Relaxed crystal structures

Bi12GeO20 (I23), relaxed in r2SCAN:
{"group": "I23", "cell": {"a": 10.191}, "sites": [["Bi", "24f", 0.0165, 0.1762, 0.6813], ["Ge", "2a", 0, 0, 0], ["O", "8c", 0.1004, 0.1004, 0.1004], ["O", "8c", 0.3049, 0.3049, 0.3049], ["O", "24f", 0.0127, 0.3663, 0.2514]]}

PbBi12O20 (I23), relaxed in r2SCAN:
{"group": "I23", "cell": {"a": 10.295}, "sites": [["Bi", "24f", 0.0159, 0.1769, 0.3206], ["Pb", "2a", 0, 0, 0], ["O", "8c", 0.1874, 0.1874, 0.1874], ["O", "8c", 0.3838, 0.3838, 0.3838], ["O", "24f", 0.0103, 0.3662, 0.7434]]}

SnSb12O20 (I23), relaxed in r2SCAN:
{"group": "I23", "cell": {"a": 10.016}, "sites": [["Sb", "24f", 0.0222, 0.175, 0.3208], ["Sn", "2a", 0, 0, 0], ["O", "8c", 0.1892, 0.1892, 0.1892], ["O", "8c", 0.3868, 0.3868, 0.3868], ["O", "24f", 0.0158, 0.3602, 0.7326]]}
